Relaxed surfaces of V2Mo2O11 (R-3m)

Miller indices refer to the conventional cell with roughly a = 5.4 Å, c = 24.1 Å. A slab's termination, or an adsorbate's site, needn't be the most stable one. Unless it was free, the lattice is the bulk crystal's, which may come from another functional.

A (0001) slab with N added as an adsorbate (2 Mo, 1 N, 11 O and 2 V atoms, net moment 1 μB), relaxed in RPBE with the first 10 atoms held:
16
Lattice="5.3934 0 0 -2.6967 4.6708 0 0 0 23.6324" pbc="T T F"
O 0 0 5.997
Mo 0 0 7.703
O 0 1.664 8.368
O -1.256 3.839 8.368
O 1.256 3.839 8.368
V 0 3.114 9.663
O 2.697 0 10.566
O -1.348 2.335 10.566
O 1.348 2.335 10.566
V 2.697 1.557 11.469
O 1.335 0.768 12.881
N 3.689 2.134 13.272
O 3.974 0.981 14.037
O 2.821 2.952 14.032
Mo 0.326 0.188 14.195
O 0.99 0.563 15.71

A (0001) slab with N added as an adsorbate (2 Mo, 1 N, 11 O and 2 V atoms, net moment 1 μB), relaxed in RPBE with the first 10 atoms held:
16
Lattice="5.3934 0 0 -2.6967 4.6708 0 0 0 23.6324" pbc="T T F"
O 0 0 5.997
Mo 0 0 7.703
O 0 1.664 8.368
O -1.256 3.839 8.368
O 1.256 3.839 8.368
V 0 3.114 9.663
O 2.697 0 10.566
O -1.348 2.335 10.566
O 1.348 2.335 10.566
V 2.697 1.557 11.469
O 1.451 0.394 12.84
O 3.179 2.281 13.018
Mo -1.993 3.947 13.993
O 1.34 3.911 14.207
N 4.513 0.279 14.76
O -1.104 3.566 15.388

A (0001) slab with N added as an adsorbate (2 Mo, 1 N, 11 O and 2 V atoms, net moment 1 μB), relaxed in RPBE with the first 10 atoms held:
16
Lattice="5.3934 0 0 -2.6967 4.6708 0 0 0 23.6324" pbc="T T F"
O 0 0 5.997
Mo 0 0 7.703
O 0 1.664 8.368
O -1.256 3.839 8.368
O 1.256 3.839 8.368
V 0 3.114 9.663
O 2.697 0 10.566
O -1.348 2.335 10.566
O 1.348 2.335 10.566
V 2.697 1.557 11.469
O 1.494 1.523 13.035
O 3.98 1.118 13.226
O -1.849 3.343 13.557
Mo 0.357 0.497 13.961
N 3.883 2.226 14.231
O 0.613 0.587 15.628

A (0001) slab with N added as an adsorbate (2 Mo, 1 N, 11 O and 2 V atoms, net moment 1 μB), relaxed in RPBE with the first 10 atoms held:
16
Lattice="5.3934 0 0 -2.6967 4.6708 0 0 0 23.6324" pbc="T T F"
O 0 0 5.997
Mo 0 0 7.703
O 0 1.664 8.368
O -1.256 3.839 8.368
O 1.256 3.839 8.368
V 0 3.114 9.663
O 2.697 0 10.566
O -1.348 2.335 10.566
O 1.348 2.335 10.566
V 2.697 1.557 11.469
O 3.874 0.668 12.784
N 3.102 3.102 12.865
O 1.316 1.366 12.996
Mo 0.032 0.289 13.617
O -1.264 3.26 13.588
O 5.155 0.352 15.295

A (0001) slab (2 Mo, 11 O and 2 V atoms), relaxed in RPBE with the first 10 atoms held:
15
Lattice="5.3934 0 0 -2.6967 4.6708 0 0 0 23.6324" pbc="T T F"
O 0 0 5.997
Mo 0 0 7.703
O 0 1.664 8.368
O -1.256 3.839 8.368
O 1.256 3.839 8.368
V 0 3.114 9.663
O 2.697 0 10.566
O -1.348 2.335 10.566
O 1.348 2.335 10.566
V 2.697 1.557 11.469
O 1.435 0.792 12.746
O 3.947 0.849 12.775
O 2.647 2.996 12.774
Mo 2.685 4.665 13.429
O 0.012 0.006 15.136

A (0001) slab (4 Mo, 22 O and 4 V atoms), relaxed in r2SCAN+rVV10 with the first 18 atoms held:
30
Lattice="5.3934 0 0 -2.6967 4.6708 0 0 0 31.6853" pbc="T T F"
O 2.697 0 11.767
O -1.348 2.335 11.767
O 1.348 2.335 11.767
V 2.697 1.557 12.654
O 1.436 0.829 13.898
O 3.958 0.829 13.898
O 2.697 3.013 13.898
Mo 0 0 14.531
O 0 3.114 15.442
O 0 0 16.243
Mo 0 3.114 17.154
O 2.697 0.101 17.787
O 1.436 2.285 17.787
O 3.958 2.285 17.787
V 2.697 1.557 19.031
O 1.348 0.778 19.919
O 4.045 0.778 19.919
O 2.697 3.114 19.919
O 0 0 7.318
Mo 0 0 9.003
O 0 1.668 9.628
O -1.252 3.837 9.628
O 1.252 3.837 9.628
V 0 3.114 10.877
V 0 0 20.808
O 0 1.446 22.058
O -1.444 3.948 22.058
O 1.444 3.948 22.058
Mo 0 3.114 22.682
O 0 3.114 24.367

A (10-11) slab (6 Mo, 33 O and 6 V atoms), relaxed in r2SCAN+rVV10 with the first 17 atoms held:
45
Lattice="5.3934 0 0 -2.6967 8.2995 0 0 0 28.3437" pbc="T T F"
O -1.348 4.15 11.878
O 1.348 4.15 11.878
V 2.697 5.168 12.476
O 0 2.184 12.943
O -1.436 6.526 12.958
O 1.436 6.526 12.958
O 2.697 0.685 13.332
Mo 0 7.303 13.653
O 2.697 4.588 14.172
Mo 0 1.873 14.69
O 0 0.191 15.012
O 1.436 2.65 15.386
O 3.958 2.65 15.386
O 0 6.992 15.4
V 2.697 4.008 15.868
O -1.348 5.026 16.466
O 1.348 5.026 16.466
O 0.406 3.765 6.937
O -0.764 6 7.957
V 0.46 4.736 8.165
O 2.639 1.649 8.324
O 2.07 5.442 8.299
O 2.526 8.098 8.743
Mo -2.11 6.641 9.13
O -0.016 3.875 9.658
Mo 2.676 1.091 9.908
O -0.44 7.625 9.958
O 4.212 1.726 10.71
O 1.356 1.896 10.732
O 2.818 6.133 10.754
V -0.101 3.101 11.247
V -0.101 6.074 17.097
O 2.818 3.042 17.59
O 1.356 7.279 17.611
O -1.182 7.45 17.634
O -0.44 1.551 18.385
Mo 2.676 8.085 18.436
O -0.016 5.3 18.686
Mo 3.283 2.534 19.213
O 2.526 1.078 19.601
O 2.07 3.734 20.044
O 2.639 7.527 20.02
V 0.46 4.439 20.178
O -0.764 3.176 20.386
O 0.406 5.411 21.406

A (01-12) slab (6 Mo, 33 O and 6 V atoms), relaxed in r2SCAN+rVV10 with the first 19 atoms held:
45
Lattice="5.3934 0 0 0 8.7266 0 0 0 27.67" pbc="T T F"
O 2.697 8.357 11.526
O 1.348 1.863 11.653
O 4.045 1.863 11.653
O 0 4.096 11.781
O 2.697 5.575 12.238
V 0 2.415 12.697
Mo 2.697 7.174 12.849
O 0 1.03 13.835
O 1.261 3.317 13.821
O 4.132 3.317 13.821
O 1.261 7.47 13.849
O 4.132 7.47 13.849
Mo 2.697 3.612 14.821
V 0 8.372 14.973
O 2.697 5.212 15.432
O 0 6.69 15.889
O 1.348 0.197 16.017
O 4.045 0.197 16.017
O 2.697 2.429 16.144
O 0.036 0.732 6.963
O 2.305 4.264 7.335
Mo 0.095 1.172 8.584
O 0.39 2.951 8.768
V 1.942 4.153 8.846
O 1.508 0.421 9.321
O 0.729 5.436 9.331
O 4.041 0.476 9.455
O 2.743 2.683 9.578
O 3.331 5.152 9.643
V 2.812 1.276 10.578
Mo 4.843 5.34 10.616
O 4.975 6.872 11.325
O 4.975 3.914 16.345
V 2.812 0.784 17.092
Mo 4.843 5.447 17.054
O 3.331 5.635 18.027
O 2.743 8.104 18.092
O 4.041 1.584 18.215
O 1.508 1.639 18.349
O 0.729 5.35 18.339
V 1.942 6.633 18.824
O 0.39 7.835 18.903
Mo 0.095 0.888 19.086
O 2.305 6.522 20.335
O 0.036 1.328 20.707

A (01-18) slab (10 Mo, 55 O and 10 V atoms), relaxed in r2SCAN+rVV10 with the first 25 atoms held:
75
Lattice="5.3934 0 0 0 14.8861 0 0 0 27.3694" pbc="T T F"
Mo 2.697 0.528 11.372
O 2.697 12.31 12.315
O 1.261 0.181 12.355
O 4.132 0.181 12.355
O 1.348 3.996 12.406
O 4.045 3.996 12.406
O 1.436 7.811 12.456
O 3.958 7.811 12.456
O 0 10.568 12.497
Mo 0 7.464 13.44
V 0 3.831 13.575
O 0 13.24 13.552
O 0 2.042 13.685
V 0 0.253 13.795
O 0 5.73 13.818
Mo 0 11.506 13.93
O 0 8.402 14.872
O 1.436 11.159 14.913
O 3.958 11.159 14.913
O 1.348 0.088 14.964
O 4.045 0.088 14.964
O 1.261 3.902 15.014
O 4.132 3.902 15.014
O 2.697 6.66 15.055
Mo 2.697 3.556 15.998
O 0.218 0.529 5.923
O 3.706 4.312 7.209
O 3.436 0.923 7.487
Mo 5.125 0.895 7.485
O 5.261 12.005 7.576
O 0.013 8.709 7.697
O 0.33 2.623 7.97
O 0.301 5.98 8.096
Mo 4.935 4.304 8.349
O 0.294 14.425 8.684
V 0.116 7.623 8.831
V 0.336 12.664 8.913
O 1.833 11.847 9.451
O 1.413 4.202 9.809
O 4.082 7.69 9.832
O 1.492 7.99 9.843
O 4.086 4.256 9.856
O 2.755 14.332 10.055
O 4.647 12.166 10.212
O 2.735 2.226 10.772
Mo 3.022 11.541 10.832
V 2.755 7.58 11.049
V 2.429 4.034 11.057
O 2.672 5.956 11.136
O 2.965 9.85 11.08
O 2.672 13.014 16.233
V 2.429 0.05 16.313
O 2.965 9.119 16.29
V 2.755 11.39 16.32
Mo 3.022 7.429 16.538
O 2.735 1.858 16.598
O 4.647 6.804 17.158
O 2.755 4.638 17.315
O 1.492 10.98 17.526
O 4.082 11.28 17.538
O 4.086 14.714 17.513
O 1.413 14.767 17.56
O 1.833 7.123 17.918
V 0.336 6.306 18.457
V 0.116 11.346 18.538
O 0.294 4.545 18.686
Mo 4.935 14.665 19.02
O 0.301 12.99 19.274
O 0.33 1.461 19.399
O 0.013 10.261 19.672
O 5.261 6.965 19.794
O 3.436 3.161 19.883
Mo 5.125 3.189 19.885
O 3.706 14.658 20.16
O 0.218 3.555 21.447

A (10-11) slab (10 Mo, 55 O and 10 V atoms), relaxed in r2SCAN+rVV10 with the first 29 atoms held:
75
Lattice="5.3934 0 0 -2.6967 8.2995 0 0 0 37.5195" pbc="T T F"
Mo 0 1.873 14.69
O 0 0.191 15.012
O 1.436 2.65 15.386
O 3.958 2.65 15.386
O 0 6.992 15.4
V 2.697 4.008 15.868
O -1.348 5.026 16.466
O 1.348 5.026 16.466
V 0 6.044 17.064
O 2.697 3.06 17.531
O -1.261 7.402 17.546
O 1.261 7.402 17.546
O 0 1.562 17.92
Mo 2.697 8.179 18.241
O 0 5.464 18.76
Mo 2.697 2.749 19.278
O 2.697 1.067 19.6
O 1.261 3.526 19.974
O 4.132 3.526 19.974
O 2.697 7.868 19.988
V 0 4.884 20.456
O -1.348 5.902 21.054
O 1.348 5.902 21.054
V 2.697 6.92 21.652
O 0 3.936 22.119
O -1.436 8.278 22.134
O 1.436 8.278 22.134
O 2.697 2.438 22.508
Mo 2.697 0.756 22.829
O 0.151 3.549 7.126
O -0.85 5.953 7.979
O 2.434 1.53 8.26
V 0.31 4.615 8.263
O 1.979 5.22 8.311
O 2.303 7.881 8.731
Mo 3.139 6.469 9.116
O -0.183 3.936 9.805
Mo 2.481 1.052 9.869
O -0.702 7.628 9.997
O 4.133 1.561 10.617
O 1.325 2.046 10.713
O 2.761 5.918 10.76
V -0.418 2.939 11.298
O 3.747 3.844 11.922
O 1.127 4.326 12.113
V 2.421 5.205 12.519
O -0.012 2.097 12.907
O -1.191 6.314 12.882
O 1.627 6.771 12.927
O 2.49 0.651 13.288
Mo 0.02 7.295 13.651
O 2.657 4.647 14.233
O 2.657 6.281 23.286
Mo 0.02 3.633 23.868
O -0.206 1.978 24.232
O 2.685 0.532 24.612
O 1.627 4.157 24.592
O -1.191 4.614 24.638
V 2.421 5.723 25.001
O 1.127 6.602 25.406
O -1.646 7.084 25.597
V -0.418 7.989 26.222
O 4.021 0.582 26.807
O 2.761 5.01 26.76
O 1.436 1.068 26.903
O -0.702 3.3 27.523
Mo -0.216 1.577 27.651
O -0.183 6.993 27.714
Mo 3.139 4.459 28.404
O 2.303 3.047 28.789
O 1.979 5.708 29.209
O -0.263 1.099 29.259
V 0.31 6.314 29.256
O -0.85 4.975 29.54
O 0.151 7.379 30.394

A (01-12) slab (10 Mo, 55 O and 10 V atoms), relaxed in r2SCAN+rVV10 with the first 25 atoms held:
75
Lattice="5.3934 0 0 0 8.7266 0 0 0 36.3967" pbc="T T F"
Mo 2.697 3.612 14.821
V 0 8.372 14.973
O 2.697 5.212 15.432
O 0 6.69 15.889
O 1.348 0.197 16.017
O 4.045 0.197 16.017
O 2.697 2.429 16.144
O 0 3.908 16.601
V 2.697 0.748 17.061
Mo 0 5.508 17.212
O 1.436 1.65 18.185
O 3.958 1.65 18.185
O 1.436 5.803 18.212
O 3.958 5.803 18.212
O 2.697 8.09 18.198
Mo 0 1.946 19.185
V 2.697 6.705 19.336
O 0 3.545 19.796
O 2.697 5.024 20.253
O 1.348 7.257 20.38
O 4.045 7.257 20.38
O 0 0.763 20.507
O 2.697 2.241 20.964
V 0 7.808 21.424
Mo 2.697 3.841 21.575
O 5.277 0.595 6.964
O 2.488 3.933 7.404
Mo 0.209 1.042 8.55
O 0.44 2.826 8.701
V 2.002 3.945 8.886
O 1.721 0.339 9.03
O 0.736 5.296 9.278
O 3.27 5.178 9.598
O 4.282 0.394 9.704
O 2.782 2.593 9.776
Mo 4.807 5.258 10.499
V 2.97 1.046 10.666
O 4.902 6.731 11.349
O 2.443 8.141 11.339
O 1.084 1.621 11.573
O 5.14 3.857 11.551
O 3.822 1.609 11.972
O 2.668 5.432 12.385
V 0.134 2.363 12.673
Mo 2.675 7.097 12.82
O 1.317 3.261 13.626
O 1.248 7.417 13.792
O 4.057 7.537 13.826
O 0.036 1.006 13.924
O 4.154 3.369 13.922
O 4.154 4.085 22.475
O 0.036 6.447 22.473
O 1.248 0.036 22.605
O 4.057 8.642 22.571
O 1.317 4.192 22.77
Mo 2.675 0.357 23.576
V 0.134 5.091 23.724
O 2.668 2.021 24.011
O 3.822 5.845 24.424
O 5.14 3.596 24.846
O 1.084 5.832 24.824
O 4.902 0.722 25.048
O 2.443 8.038 25.057
V 2.97 6.407 25.73
Mo 4.807 2.195 25.898
O 2.782 4.86 26.621
O 4.282 7.059 26.693
O 3.27 2.275 26.798
O 0.736 2.157 27.119
O 1.721 7.114 27.367
V 2.002 3.508 27.511
O 0.44 4.628 27.696
Mo 0.209 6.411 27.847
O 2.488 3.52 28.993
O 5.277 6.858 29.433

A (0001) slab (6 Mo, 33 O and 6 V atoms), relaxed in r2SCAN+rVV10 with the first 17 atoms held:
45
Lattice="5.3934 0 0 -2.6967 4.6708 0 0 0 39.8374" pbc="T T F"
O 0 3.114 15.442
O 0 0 16.243
Mo 0 3.114 17.154
O 2.697 0.101 17.787
O 1.436 2.285 17.787
O 3.958 2.285 17.787
V 2.697 1.557 19.031
O 1.348 0.778 19.919
O 4.045 0.778 19.919
O 2.697 3.114 19.919
V 0 0 20.806
O 0 1.456 22.05
O -1.436 3.943 22.05
O 1.436 3.943 22.05
Mo 0 3.114 22.683
O 2.697 1.557 23.594
O 0 3.114 24.395
O 0 0 7.318
Mo 0 0 9.002
O 0 1.668 9.627
O -1.253 3.837 9.627
O 1.253 3.837 9.627
V 0 3.114 10.876
O 2.697 0.001 11.765
O 1.35 2.335 11.765
O 4.044 2.335 11.765
V 2.697 1.557 12.655
O 1.435 0.829 13.897
O 3.958 0.829 13.897
O 2.697 3.013 13.897
Mo 0 0 14.531
Mo 2.697 1.557 25.306
O 1.261 0.728 25.94
O 4.132 0.728 25.94
O 2.697 3.214 25.94
V 0 0 27.183
O 0 1.556 28.073
O -1.35 3.893 28.073
O 1.35 3.893 28.073
V 0 3.114 28.962
O -1.253 2.391 30.21
O 1.253 2.391 30.21
O 0 4.56 30.21
Mo 2.697 1.557 30.836
O 2.697 1.557 32.52

A (0001) slab with C added as an adsorbate (1 C, 2 Mo, 11 O and 2 V atoms, net moment 1.8 μB), relaxed in RPBE with the first 10 atoms held:
16
Lattice="5.3934 0 0 -2.6967 4.6708 0 0 0 23.6324" pbc="T T F"
O 0 0 5.997
Mo 0 0 7.703
O 0 1.664 8.368
O -1.256 3.839 8.368
O 1.256 3.839 8.368
V 0 3.114 9.663
O 2.697 0 10.566
O -1.348 2.335 10.566
O 1.348 2.335 10.566
V 2.697 1.557 11.469
O 2.63 1.53 13.261
O -0.429 3.699 14.832
C 0.23 2.648 14.902
Mo 1.851 1.324 15
O -0.203 1.415 15.039
O 2.605 1.739 16.438

A (0001) slab with C added as an adsorbate (1 C, 2 Mo, 11 O and 2 V atoms, net moment 2 μB), relaxed in RPBE with the first 10 atoms held:
16
Lattice="5.3934 0 0 -2.6967 4.6708 0 0 0 23.6324" pbc="T T F"
O 0 0 5.997
Mo 0 0 7.703
O 0 1.664 8.368
O -1.256 3.839 8.368
O 1.256 3.839 8.368
V 0 3.114 9.663
O 2.697 0 10.566
O -1.348 2.335 10.566
O 1.348 2.335 10.566
V 2.697 1.557 11.469
O 1.796 1.043 13.11
O 4.31 1.261 13.194
O 3.237 3.119 13.198
C -1.154 2.458 13.765
Mo 0.487 0.294 14.069
O 0.45 0.269 15.759

A (0001) slab with C added as an adsorbate (1 C, 2 Mo, 11 O and 2 V atoms), relaxed in RPBE with the first 10 atoms held:
16
Lattice="5.3934 0 0 -2.6967 4.6708 0 0 0 23.6324" pbc="T T F"
O 0 0 5.997
Mo 0 0 7.703
O 0 1.664 8.368
O -1.256 3.839 8.368
O 1.256 3.839 8.368
V 0 3.114 9.663
O 2.697 0 10.566
O -1.348 2.335 10.566
O 1.348 2.335 10.566
V 2.697 1.557 11.469
O 3.036 3.283 12.799
O 2.362 0.774 13.097
Mo -1.172 3.966 13.914
O -0.015 2.913 14.615
C 0.601 0.074 15.602
O 0.052 0.328 16.587

A (0001) slab (4 Mo, 22 O and 4 V atoms), relaxed in r2SCAN+rVV10 with the first 15 atoms held:
30
Lattice="5.3934 0 0 -2.6967 4.6708 0 0 0 31.6853" pbc="T T F"
O 0 0 6.068
Mo 0 0 7.753
O 0 1.668 8.378
O -1.252 3.837 8.378
O 1.252 3.837 8.378
V 0 3.114 9.627
O 2.697 0 10.517
O -1.348 2.335 10.517
O 1.348 2.335 10.517
V 2.697 1.557 11.404
O 1.436 0.829 12.648
O 3.958 0.829 12.648
O 2.697 3.013 12.648
Mo 0 0 13.281
O 0 3.114 14.192
O 0 0 14.993
Mo 0 3.114 15.905
O 2.697 0.1 16.539
O 1.435 2.285 16.539
O 3.958 2.285 16.539
V 2.697 1.557 17.782
O 1.35 0.78 18.673
O 4.043 0.78 18.673
O 2.697 3.112 18.673
V 0 0 19.559
O 0 1.446 20.809
O -1.444 3.948 20.809
O 1.444 3.948 20.809
Mo 0 3.114 21.434
O 0 3.114 23.118

A (0001) slab with CO added as an adsorbate (1 C, 12 Mo, 67 O and 12 V atoms), relaxed in r2SCAN+rVV10 with the first 45 atoms held:
92
Lattice="0 9.3416 0 -8.0901 4.6708 0 0 0 31.6853" pbc="T T F"
O 0 0 6.068
O -2.697 4.671 6.068
O -5.393 9.342 6.068
Mo 0 0 7.753
Mo -2.697 4.671 7.753
Mo -5.393 9.342 7.753
O 0 1.668 8.378
O -6.646 3.837 8.378
O -4.141 3.837 8.378
O -1.252 3.837 8.378
O -2.697 6.339 8.378
O -6.838 8.508 8.378
O -3.949 8.508 8.378
O -1.444 8.508 8.378
O -5.393 11.009 8.378
V -5.393 3.114 9.627
V 0 3.114 9.627
V -2.697 7.785 9.627
O -4.045 2.335 10.517
O -1.348 2.335 10.517
O -5.393 4.671 10.517
O 0 4.671 10.517
O -6.742 7.006 10.517
O -4.045 7.006 10.517
O -1.348 7.006 10.517
O -2.697 9.342 10.517
O -6.742 11.677 10.517
V -2.697 1.557 11.404
V -5.393 6.228 11.404
V 0 6.228 11.404
O -1.436 0.829 12.648
O -2.697 3.013 12.648
O -6.655 5.5 12.648
O -4.132 5.5 12.648
O -1.261 5.5 12.648
O -5.393 7.684 12.648
O 0 7.684 12.648
O -6.829 10.17 12.648
O -3.958 10.17 12.648
Mo 0 0 13.281
Mo -2.697 4.671 13.281
Mo -5.393 9.342 13.281
O -5.393 3.114 14.192
O 0 3.114 14.192
O -2.697 7.785 14.192
O -8.08 4.689 14.992
O -2.687 4.69 14.992
O -5.381 9.362 14.992
Mo -0.274 3.002 15.878
Mo -2.97 7.673 15.877
Mo -5.669 12.342 15.876
O -1.747 2.127 16.136
O -4.444 6.801 16.135
O -7.14 11.463 16.134
O -5.734 4.623 16.609
O -0.337 4.62 16.619
O -3.037 9.296 16.618
O -6.994 6.874 16.812
O -1.6 6.875 16.803
O -4.301 11.544 16.814
V -5.683 6.13 17.75
V -2.991 10.797 17.749
V -0.287 6.139 17.754
O -3.86 5.233 18.279
O -6.561 9.902 18.304
O -1.169 9.904 18.292
O -2.404 2.968 18.538
O -7.8 12.306 18.536
O -5.104 7.639 18.552
O -6.587 5.429 18.928
O -1.211 5.443 18.932
O -3.9 10.105 18.937
V -2.984 4.434 19.414
V -5.686 9.102 19.438
V -0.305 9.107 19.437
O -4.342 3.544 20.175
O -7.047 8.213 20.2
O -1.652 8.215 20.187
O -0.429 1.098 20.732
O -3.172 5.779 20.733
O -5.842 10.436 20.759
O -1.752 3.711 20.991
O -4.465 8.351 21.025
O -7.147 13.014 20.994
Mo -0.275 2.822 21.248
Mo -2.969 7.487 21.249
Mo -5.647 12.161 21.24
O -2.557 7.541 22.879
O -7.96 7.588 22.877
O -5.244 12.269 22.87
C -2.673 10.608 23.14
O -2.811 10.574 24.255

A (0001) slab (12 Mo, 66 O and 12 V atoms), relaxed in r2SCAN+rVV10 with the first 45 atoms held:
90
Lattice="0 9.3416 0 -8.0901 4.6708 0 0 0 31.6853" pbc="T T F"
O 0 0 6.068
O -2.697 4.671 6.068
O -5.393 9.342 6.068
Mo 0 0 7.753
Mo -2.697 4.671 7.753
Mo -5.393 9.342 7.753
O 0 1.668 8.378
O -6.646 3.837 8.378
O -4.141 3.837 8.378
O -1.252 3.837 8.378
O -2.697 6.339 8.378
O -6.838 8.508 8.378
O -3.949 8.508 8.378
O -1.444 8.508 8.378
O -5.393 11.009 8.378
V -5.393 3.114 9.627
V 0 3.114 9.627
V -2.697 7.785 9.627
O -4.045 2.335 10.517
O -1.348 2.335 10.517
O -5.393 4.671 10.517
O 0 4.671 10.517
O -6.742 7.006 10.517
O -4.045 7.006 10.517
O -1.348 7.006 10.517
O -2.697 9.342 10.517
O -6.742 11.677 10.517
V -2.697 1.557 11.404
V -5.393 6.228 11.404
V 0 6.228 11.404
O -1.436 0.829 12.648
O -2.697 3.013 12.648
O -6.655 5.5 12.648
O -4.132 5.5 12.648
O -1.261 5.5 12.648
O -5.393 7.684 12.648
O 0 7.684 12.648
O -6.829 10.17 12.648
O -3.958 10.17 12.648
Mo 0 0 13.281
Mo -2.697 4.671 13.281
Mo -5.393 9.342 13.281
O -5.393 3.114 14.192
O 0 3.114 14.192
O -2.697 7.785 14.192
O -8.078 4.69 14.993
O -2.686 4.69 14.992
O -5.381 9.363 14.992
Mo -0.278 2.995 15.876
Mo -2.973 7.665 15.876
Mo -5.672 12.336 15.876
O -1.752 2.12 16.131
O -4.447 6.793 16.128
O -7.146 11.463 16.128
O -5.736 4.615 16.619
O -0.344 4.613 16.62
O -3.037 9.287 16.622
O -7 6.865 16.811
O -1.606 6.865 16.808
O -4.304 11.537 16.811
V -5.69 6.123 17.75
V -2.994 10.793 17.748
V -0.293 6.127 17.755
O -3.863 5.228 18.286
O -6.563 9.9 18.284
O -1.168 9.9 18.296
O -2.406 2.961 18.538
O -5.102 7.634 18.536
O -7.804 12.301 18.54
O -6.597 5.433 18.936
O -1.209 5.433 18.936
O -3.904 10.102 18.935
V -2.996 4.423 19.422
V -5.695 9.094 19.421
V -0.308 9.095 19.438
O -4.355 3.524 20.166
O -7.056 8.197 20.16
O -1.662 8.199 20.178
O -3.172 5.752 20.748
O -5.864 10.422 20.744
O -0.467 1.081 20.756
O -1.766 3.674 21.001
O -4.469 8.342 21.002
O -7.158 13.014 21
Mo -0.271 2.81 21.235
Mo -2.977 7.473 21.24
Mo -5.663 12.146 21.233
O -7.94 7.585 22.857
O -2.57 7.563 22.867
O -5.246 12.238 22.857
